Relaxed structures from a DFT study of S substituting for Si at the coincidence interface of Si-terminated CoSi2(111) with Si-terminated 3C-SiC(111)

They can include metastable forms and reference structures, such as a clean host or a free molecule. Learned potentials proposed many of the starting structures, and made any amorphous part.

A slab (C52Co36SSi123, net moment 1 μB), relaxed in r2SCAN with the first 53 atoms held:
212
Lattice="11.2757 0 0 -5.6379 9.765 0 0 0 33.52" pbc="T T F"
Si 0.004 0 13.895
Si 6.061 1.487 14.012
Si 0.769 2.977 14.017
Si 3.901 3.776 14.012
Si 6.963 4.503 14.012
Si -1.332 5.278 14.03
Si 1.738 5.97 14.03
Si -3.438 7.615 14.017
Si -0.395 8.283 14.03
Si 2.681 8.939 14.017
Si 2.999 0.852 14.07
Si 9.044 2.168 14.07
Si 4.882 6.745 14.07
C 9.593 0.386 14.632
C 1.181 1.268 14.632
C -0.994 3.494 14.591
C 2.13 4.197 14.561
C -3.062 5.826 14.561
C 3.115 7.154 14.591
C 6.151 8.112 14.632
C -2.11 8.883 14.591
C 0.944 9.508 14.561
C 4.352 2.074 14.696
C 7.309 2.729 14.696
C 5.264 4.963 14.696
C 0.004 6.51 14.671
Si 5.642 3.255 16.244
Si 0.004 0 16.348
Si -1.45 3.329 16.417
Si 2.08 3.745 16.365
Si -3.429 6.095 16.365
Si 3.485 6.842 16.417
Si -2.024 9.36 16.417
Si 1.361 9.69 16.365
Si 0.004 6.51 16.596
Co 0.56 2.131 16.913
Co 3.724 2.077 16.869
Co 7.621 2.183 16.869
Co 5.58 5.505 16.869
Co -4.067 8.218 16.913
Co 3.518 9.182 16.913
Co -1.726 5.23 17.536
Co 1.977 5.653 17.536
Co -0.24 8.648 17.536
Si 2.005 0.775 17.835
Si 9.608 1.346 17.835
Si 5.312 7.645 17.835
Si 5.624 1.184 17.851
Si 0.259 4.25 17.872
Si 3.857 4.306 17.851
Si 7.444 4.276 17.851
Si -2.081 7.419 17.872
Si 1.834 7.861 17.872
Si 0 -0.001 6.504
Si 3.037 0.752 6.504
Si 6.074 1.502 6.512
Si 9.109 2.252 6.503
Si 0.878 3.01 6.504
Si 3.914 3.759 6.513
Si 6.946 4.509 6.514
Si -1.298 5.26 6.5
Si 1.74 6.007 6.501
Si 4.777 6.758 6.506
Si -3.462 7.508 6.505
Si -0.429 8.264 6.5
Si 2.599 9.009 6.505
C 9.538 0.496 7.092
C 1.301 1.254 7.091
C 4.338 2.002 7.103
C 7.377 2.755 7.103
C -0.861 3.506 7.087
C 2.179 4.26 7.102
C 5.214 5.01 7.108
C -3.026 5.757 7.104
C 0.006 6.51 7.09
C 3.041 7.257 7.092
C 6.081 8.011 7.093
C -2.161 8.764 7.091
C 0.868 9.514 7.103
Si 9.538 0.494 8.994
Si 1.3 1.259 8.994
Si 4.335 2.005 9.007
Si 7.377 2.75 9.007
Si -0.864 3.506 8.991
Si 2.174 4.265 9.006
Si 5.214 5.011 9.01
Si -3.023 5.756 9.007
Si 0.005 6.51 8.994
Si 3.04 7.258 8.994
Si 6.084 8.012 8.995
Si -2.161 8.765 8.994
Si 0.865 9.511 9.006
C 4.766 0.251 9.623
C 7.804 0.992 9.617
C -0.443 1.754 9.595
C 2.599 2.514 9.616
C 5.641 3.255 9.615
C 8.682 3.998 9.622
C 0.434 4.76 9.608
C 3.479 5.516 9.624
C 6.522 6.261 9.618
C -1.725 7.013 9.61
C 1.305 7.757 9.61
C 4.345 8.502 9.597
C -3.891 9.274 9.596
Si 4.756 0.255 11.525
Si 7.801 0.972 11.515
Si -0.453 1.754 11.487
Si 2.584 2.526 11.515
Si 5.642 3.255 11.508
Si 8.683 3.988 11.525
Si 0.426 4.761 11.507
Si 3.487 5.523 11.525
Si 6.54 6.268 11.516
Si -1.722 7.02 11.508
Si 1.308 7.75 11.508
Si 4.352 8.493 11.488
Si -3.887 9.284 11.487
C 0.004 0 12.04
C 3.018 0.794 12.146
C 6.059 1.499 12.123
C 9.085 2.214 12.145
C 0.829 3.007 12.113
C 3.913 3.772 12.123
C 6.954 4.494 12.123
C -1.302 5.266 12.13
C 1.734 6.001 12.13
C 4.822 6.758 12.146
C -3.442 7.547 12.114
C -0.42 8.263 12.131
C 2.625 8.977 12.113
Si 0.164 2.139 19.317
Si 3.756 2.136 19.299
Si 7.552 2.179 19.3
Si 5.617 5.443 19.303
Si -3.857 8.554 19.317
Si 3.708 8.829 19.316
Si 1.873 5.356 19.685
Si -1.923 5.456 19.686
Si 0.061 8.692 19.685
Co 1.945 0.959 20.086
Co 5.681 1.127 20.114
Co 9.478 1.198 20.087
Co 3.788 4.276 20.127
Co 7.455 4.345 20.128
Co 5.504 7.602 20.084
Co -0.037 4.29 20.162
Co -1.892 7.647 20.155
Co 1.942 7.575 20.15
Si 7.593 0.06 20.937
Si 1.902 3.156 20.946
Si 7.429 6.537 20.939
Si -5.634 9.763 20.917
Si 3.812 0.037 20.995
Si 5.642 3.245 20.974
Si 9.337 3.275 21.007
Si 3.774 6.441 20.997
Si 0.004 6.503 21.013
Si 1.894 1.051 22.444
Si 9.424 1.1 22.443
Si 5.616 7.597 22.437
Si 5.658 1.093 22.453
Si -0.001 4.323 22.506
Si 3.77 4.319 22.474
Si 7.505 4.339 22.477
Si -1.88 7.601 22.488
Si 1.899 7.59 22.484
Co 7.541 0.003 23.214
Co 1.891 3.224 23.225
Co 7.507 6.52 23.218
Co -5.631 9.759 23.22
Co 3.788 0.004 23.258
Co 5.643 3.244 23.258
Co 9.378 3.255 23.269
Co 0.006 6.517 23.262
Co 3.762 6.487 23.258
Si -0.003 2.168 24.032
Si 5.644 5.431 24.035
Si -3.756 8.678 24.025
Si 3.779 8.662 24.023
Si 3.765 2.161 24.06
Si 7.521 2.161 24.062
Si -1.878 5.432 24.054
Si 1.873 5.403 24.053
Si 0.022 8.68 24.061
Si 1.921 3.223 25.548
Si 5.641 3.307 25.515
Si 7.516 6.509 25.539
Si -1.915 9.73 25.51
Si 1.938 9.733 25.482
Si -5.635 9.758 25.539
Si 9.356 3.23 25.57
Si 3.76 6.504 25.557
Si 0.004 6.551 25.564
Co 0.004 2.174 26.311
Co -1.874 5.42 26.335
Co 1.872 5.404 26.335
Co 5.645 5.414 26.332
Co -3.75 8.68 26.321
Co 3.757 8.682 26.321
Co 3.857 2.111 26.369
Co 7.418 2.101 26.372
Co 0.018 8.792 26.373
Si 1.868 1.092 26.961
Si 9.416 1.094 26.966
Si -0.003 4.333 26.969
Si 3.744 4.339 26.974
Si 7.54 4.338 26.976
Si -1.867 7.577 26.976
Si 1.884 7.563 26.979
Si 5.643 7.593 26.99
S 5.634 1.081 27.167

A slab (C52Co36SSi123, net moment 12.7 μB), relaxed in r2SCAN with the first 53 atoms held:
212
Lattice="11.2757 0 0 -5.6379 9.765 0 0 0 33.52" pbc="T T F"
Si 0.004 0 13.895
Si 6.061 1.487 14.012
Si 0.769 2.977 14.017
Si 3.901 3.776 14.012
Si 6.963 4.503 14.012
Si -1.332 5.278 14.03
Si 1.738 5.97 14.03
Si -3.438 7.615 14.017
Si -0.395 8.283 14.03
Si 2.681 8.939 14.017
Si 2.999 0.852 14.07
Si 9.044 2.168 14.07
Si 4.882 6.745 14.07
C 9.593 0.386 14.632
C 1.181 1.268 14.632
C -0.994 3.494 14.591
C 2.13 4.197 14.561
C -3.062 5.826 14.561
C 3.115 7.154 14.591
C 6.151 8.112 14.632
C -2.11 8.883 14.591
C 0.944 9.508 14.561
C 4.352 2.074 14.696
C 7.309 2.729 14.696
C 5.264 4.963 14.696
C 0.004 6.51 14.671
Si 5.642 3.255 16.244
Si 0.004 0 16.348
Si -1.45 3.329 16.417
Si 2.08 3.745 16.365
Si -3.429 6.095 16.365
Si 3.485 6.842 16.417
Si -2.024 9.36 16.417
Si 1.361 9.69 16.365
Si 0.004 6.51 16.596
Co 0.56 2.131 16.913
Co 3.724 2.077 16.869
Co 7.621 2.183 16.869
Co 5.58 5.505 16.869
Co -4.067 8.218 16.913
Co 3.518 9.182 16.913
Co -1.726 5.23 17.536
Co 1.977 5.653 17.536
Co -0.24 8.648 17.536
Si 2.005 0.775 17.835
Si 9.608 1.346 17.835
Si 5.312 7.645 17.835
Si 5.624 1.184 17.851
Si 0.259 4.25 17.872
Si 3.857 4.306 17.851
Si 7.444 4.276 17.851
Si -2.081 7.419 17.872
Si 1.834 7.861 17.872
Si 0.004 0 6.501
Si 3.04 0.754 6.501
Si 6.074 1.503 6.509
Si 9.109 2.253 6.501
Si 0.873 3.01 6.5
Si 3.908 3.757 6.509
Si 6.944 4.505 6.509
Si -1.298 5.259 6.496
Si 1.738 6.008 6.496
Si 4.776 6.759 6.501
Si -3.462 7.508 6.5
Si -0.429 8.263 6.496
Si 2.601 9.013 6.5
C 9.542 0.498 7.093
C 1.304 1.256 7.093
C 4.339 2.004 7.105
C 7.377 2.753 7.105
C -0.865 3.507 7.09
C 2.173 4.26 7.102
C 5.21 5.009 7.105
C -3.029 5.756 7.102
C 0.004 6.51 7.09
C 3.039 7.26 7.09
C 6.079 8.011 7.093
C -2.163 8.764 7.091
C 0.868 9.514 7.102
Si 9.54 0.494 8.995
Si 1.302 1.26 8.995
Si 4.336 2.006 9.009
Si 7.377 2.749 9.009
Si -0.866 3.507 8.993
Si 2.172 4.265 9.006
Si 5.213 5.011 9.009
Si -3.024 5.756 9.006
Si 0.004 6.51 8.994
Si 3.039 7.259 8.993
Si 6.083 8.011 8.995
Si -2.162 8.764 8.993
Si 0.864 9.51 9.006
C 4.766 0.251 9.622
C 7.804 0.991 9.616
C -0.442 1.755 9.595
C 2.599 2.515 9.616
C 5.642 3.255 9.615
C 8.681 3.999 9.622
C 0.433 4.761 9.608
C 3.478 5.516 9.622
C 6.522 6.26 9.616
C -1.726 7.013 9.609
C 1.304 7.757 9.608
C 4.344 8.502 9.596
C -3.891 9.274 9.595
Si 4.756 0.255 11.525
Si 7.801 0.972 11.515
Si -0.453 1.754 11.487
Si 2.584 2.527 11.515
Si 5.642 3.255 11.508
Si 8.683 3.988 11.525
Si 0.425 4.761 11.507
Si 3.486 5.523 11.525
Si 6.54 6.268 11.515
Si -1.722 7.02 11.507
Si 1.308 7.75 11.507
Si 4.352 8.493 11.487
Si -3.887 9.284 11.487
C 0.004 0 12.039
C 3.018 0.794 12.144
C 6.059 1.499 12.122
C 9.085 2.214 12.144
C 0.829 3.007 12.112
C 3.913 3.772 12.122
C 6.954 4.494 12.122
C -1.302 5.266 12.13
C 1.734 6.001 12.13
C 4.822 6.758 12.145
C -3.442 7.547 12.112
C -0.421 8.263 12.13
C 2.625 8.976 12.112
Si 0.164 2.137 19.316
Si 3.756 2.133 19.299
Si 7.551 2.176 19.3
Si 5.617 5.441 19.303
Si -3.857 8.552 19.317
Si 3.708 8.827 19.316
Si 1.873 5.35 19.684
Si -1.923 5.451 19.686
Si 0.06 8.686 19.685
Co 1.944 0.956 20.086
Co 5.681 1.121 20.113
Co 9.477 1.194 20.086
Co 3.789 4.271 20.128
Co 7.453 4.342 20.129
Co 1.942 7.569 20.148
Co 5.503 7.599 20.084
Co -0.037 4.285 20.163
Co -1.893 7.641 20.156
Si 7.593 0.055 20.936
Si 1.902 3.152 20.947
Si 7.429 6.533 20.939
Si -5.634 9.76 20.918
Si 3.811 0.032 20.995
Si 5.641 3.24 20.975
Si 9.336 3.271 21.007
Si 3.774 6.436 20.997
Si 0.004 6.498 21.013
Si 1.893 1.046 22.444
Si 9.423 1.095 22.443
Si 5.615 7.593 22.437
Si 5.657 1.087 22.453
Si -0.002 4.317 22.507
Si 3.77 4.314 22.475
Si 7.504 4.334 22.477
Si -1.881 7.595 22.488
Si 1.898 7.584 22.483
Co 1.89 3.218 23.226
Co 7.506 6.514 23.218
Co -5.631 9.754 23.221
Co 1.902 9.762 23.213
Co 5.643 3.237 23.258
Co 9.377 3.25 23.269
Co 0.005 6.511 23.262
Co 3.762 6.482 23.259
Co -1.851 9.763 23.258
Si -0.003 2.163 24.033
Si 5.643 5.425 24.036
Si -3.757 8.673 24.025
Si 3.778 8.656 24.023
Si 3.764 2.156 24.061
Si 7.52 2.155 24.062
Si -1.878 5.426 24.055
Si 1.873 5.398 24.053
Si 0.022 8.675 24.061
Si 1.921 3.217 25.549
Si 5.641 3.301 25.515
Si 7.516 6.504 25.539
Si -1.916 9.724 25.51
Si 1.938 9.727 25.482
Si 5.64 9.752 25.539
Si 9.355 3.224 25.57
Si 0.004 6.545 25.564
Si 3.759 6.498 25.558
Co 0.003 2.168 26.312
Co -1.874 5.414 26.336
Co 1.871 5.398 26.335
Co 5.644 5.408 26.332
Co -3.751 8.674 26.321
Co 3.756 8.676 26.321
Co 3.857 2.104 26.37
Co 7.418 2.095 26.372
Co 0.017 8.786 26.373
Si 1.867 1.086 26.962
Si 9.416 1.088 26.966
Si -0.003 4.327 26.969
Si 3.743 4.334 26.974
Si 7.54 4.333 26.977
Si -1.868 7.571 26.976
Si 1.884 7.557 26.979
Si 5.642 7.587 26.991
S 5.633 1.075 27.168

A slab (C52Co36SSi123, net moment 9.7 μB), relaxed in r2SCAN with the first 53 atoms held:
212
Lattice="11.2757 0 0 -5.6379 9.765 0 0 0 33.52" pbc="T T F"
Si 0.004 0 13.895
Si 6.061 1.487 14.012
Si 0.769 2.977 14.017
Si 3.901 3.776 14.012
Si 6.963 4.503 14.012
Si -1.332 5.278 14.03
Si 1.738 5.97 14.03
Si -3.438 7.615 14.017
Si -0.395 8.283 14.03
Si 2.681 8.939 14.017
Si 2.999 0.852 14.07
Si 9.044 2.168 14.07
Si 4.882 6.745 14.07
C 9.593 0.386 14.632
C 1.181 1.268 14.632
C -0.994 3.494 14.591
C 2.13 4.197 14.561
C -3.062 5.826 14.561
C 3.115 7.154 14.591
C 6.151 8.112 14.632
C -2.11 8.883 14.591
C 0.944 9.508 14.561
C 4.352 2.074 14.696
C 7.309 2.729 14.696
C 5.264 4.963 14.696
C 0.004 6.51 14.671
Si 5.642 3.255 16.244
Si 0.004 0 16.348
Si -1.45 3.329 16.417
Si 2.08 3.745 16.365
Si -3.429 6.095 16.365
Si 3.485 6.842 16.417
Si -2.024 9.36 16.417
Si 1.361 9.69 16.365
Si 0.004 6.51 16.596
Co 0.56 2.131 16.913
Co 3.724 2.077 16.869
Co 7.621 2.183 16.869
Co 5.58 5.505 16.869
Co -4.067 8.218 16.913
Co 3.518 9.182 16.913
Co -1.726 5.23 17.536
Co 1.977 5.653 17.536
Co -0.24 8.648 17.536
Si 2.005 0.775 17.835
Si 9.608 1.346 17.835
Si 5.312 7.645 17.835
Si 5.624 1.184 17.851
Si 0.259 4.25 17.872
Si 3.857 4.306 17.851
Si 7.444 4.276 17.851
Si -2.081 7.419 17.872
Si 1.834 7.861 17.872
S 4.778 0.269 4.85
Si 9.115 2.239 6.443
Si 0.882 3.021 6.442
Si -1.313 5.26 6.437
Si 1.751 6.024 6.45
Si 3.903 3.762 6.523
Si 6.923 4.506 6.463
Si 4.776 6.759 6.486
Si -3.464 7.5 6.512
Si 2.608 9.014 6.513
Si -5.625 9.747 6.454
Si 3.164 0.718 6.574
Si 5.98 1.415 6.581
Si -0.458 8.387 6.572
C 1.37 1.239 6.973
C 7.329 2.704 6.985
C -0.864 3.507 7.049
C -0.014 6.574 6.97
C 9.558 0.5 7.074
C 2.163 4.272 7.083
C 5.206 5.008 7.099
C -3.034 5.741 7.082
C 3.041 7.263 7.085
C 6.082 8.008 7.087
C 4.331 2.028 7.201
C -2.18 8.744 7.183
C 0.893 9.508 7.195
Si 9.55 0.494 8.981
Si 1.326 1.256 8.961
Si 7.362 2.73 8.974
Si -0.865 3.507 8.955
Si 2.167 4.273 8.992
Si 5.214 5.014 9.007
Si -3.029 5.746 8.992
Si -0.004 6.532 8.96
Si 3.041 7.257 8.992
Si 6.081 8.011 8.993
Si 4.331 2.022 9.077
Si -2.174 8.752 9.06
Si 0.881 9.505 9.073
C 7.817 0.996 9.614
C -0.423 1.756 9.551
C 2.588 2.523 9.615
C 5.651 3.26 9.618
C 8.674 3.982 9.577
C 0.423 4.775 9.564
C 3.477 5.515 9.611
C 6.523 6.26 9.605
C -1.727 6.999 9.607
C 1.305 7.746 9.611
C 4.344 8.503 9.585
C -3.9 9.278 9.597
C 4.766 0.25 9.651
Si 4.755 0.255 11.549
Si 7.809 0.977 11.521
Si -0.445 1.755 11.471
Si 2.576 2.531 11.521
Si 5.65 3.259 11.517
Si 8.68 3.98 11.51
Si 0.42 4.767 11.492
Si 3.487 5.522 11.524
Si 6.541 6.268 11.514
Si -1.721 7.011 11.513
Si 1.307 7.741 11.516
Si 4.351 8.493 11.486
Si -3.894 9.29 11.496
C 0 0.004 12.031
C 3.015 0.797 12.141
C 6.064 1.501 12.12
C 9.093 2.216 12.127
C 0.825 3.014 12.096
C 3.914 3.772 12.113
C 6.959 4.496 12.114
C -1.306 5.26 12.114
C 1.733 5.996 12.121
C 4.821 6.758 12.133
C -3.442 7.548 12.101
C -0.421 8.258 12.127
C 2.623 8.976 12.102
Si 0.161 2.141 19.319
Si 3.756 2.135 19.302
Si 7.552 2.179 19.302
Si 5.616 5.442 19.304
Si -3.856 8.555 19.319
Si 3.709 8.828 19.316
Si 1.873 5.354 19.684
Si -1.924 5.455 19.686
Si 0.064 8.69 19.684
Co 1.941 0.961 20.085
Co 5.682 1.126 20.116
Co 9.477 1.195 20.084
Co 3.788 4.275 20.128
Co 7.454 4.345 20.13
Co 1.946 7.571 20.149
Co 5.506 7.601 20.084
Co -0.037 4.291 20.161
Co -1.89 7.645 20.153
Si 7.595 0.057 20.928
Si 1.901 3.156 20.942
Si 7.429 6.537 20.941
Si -5.634 9.759 20.922
Si 3.809 0.035 20.986
Si 5.642 3.245 20.969
Si 9.339 3.273 21
Si 3.778 6.441 21
Si 0.005 6.501 21.007
Si 1.887 1.048 22.443
Si 9.427 1.097 22.441
Si 5.614 7.597 22.438
Si 5.655 1.089 22.455
Si -0.002 4.321 22.5
Si 3.768 4.322 22.476
Si 7.506 4.341 22.478
Si -1.884 7.596 22.486
Si 1.902 7.585 22.483
Co 1.889 3.222 23.223
Co 5.642 3.249 23.249
Co 7.504 6.519 23.224
Co -1.859 9.762 23.247
Co 1.909 9.762 23.199
Co 5.643 9.754 23.229
Co 9.378 3.253 23.267
Co 0.005 6.515 23.259
Co 3.763 6.487 23.267
Si -0.003 2.163 24.024
Si 3.769 2.155 24.03
Si 7.516 2.153 24.031
Si -1.879 5.431 24.045
Si 1.873 5.402 24.045
Si 5.643 5.415 24.043
Si -3.745 8.684 24.036
Si 0.023 8.686 24.034
Si 3.763 8.668 24.036
Si 1.921 3.221 25.541
Si 5.642 3.256 25.542
Si -3.757 6.507 25.541
Si -1.873 9.75 25.533
Si 1.895 9.754 25.498
Si 5.638 9.758 25.544
Si 9.359 3.228 25.563
Si 0.004 6.545 25.557
Si 3.755 6.502 25.563
Co 3.812 2.133 26.305
Co 7.466 2.124 26.308
Co 0.005 2.179 26.301
Co -1.869 5.414 26.325
Co 1.865 5.396 26.326
Co 5.644 5.42 26.332
Co -3.757 8.674 26.326
Co 0.019 8.735 26.312
Co 3.755 8.679 26.334
Si 1.855 1.092 26.936
Si 9.431 1.097 26.942
Si 3.735 4.346 26.945
Si 7.547 4.346 26.949
Si -0.006 4.331 26.969
Si 1.885 7.543 26.957
Si -1.873 7.562 26.953
Si 5.639 7.593 26.988
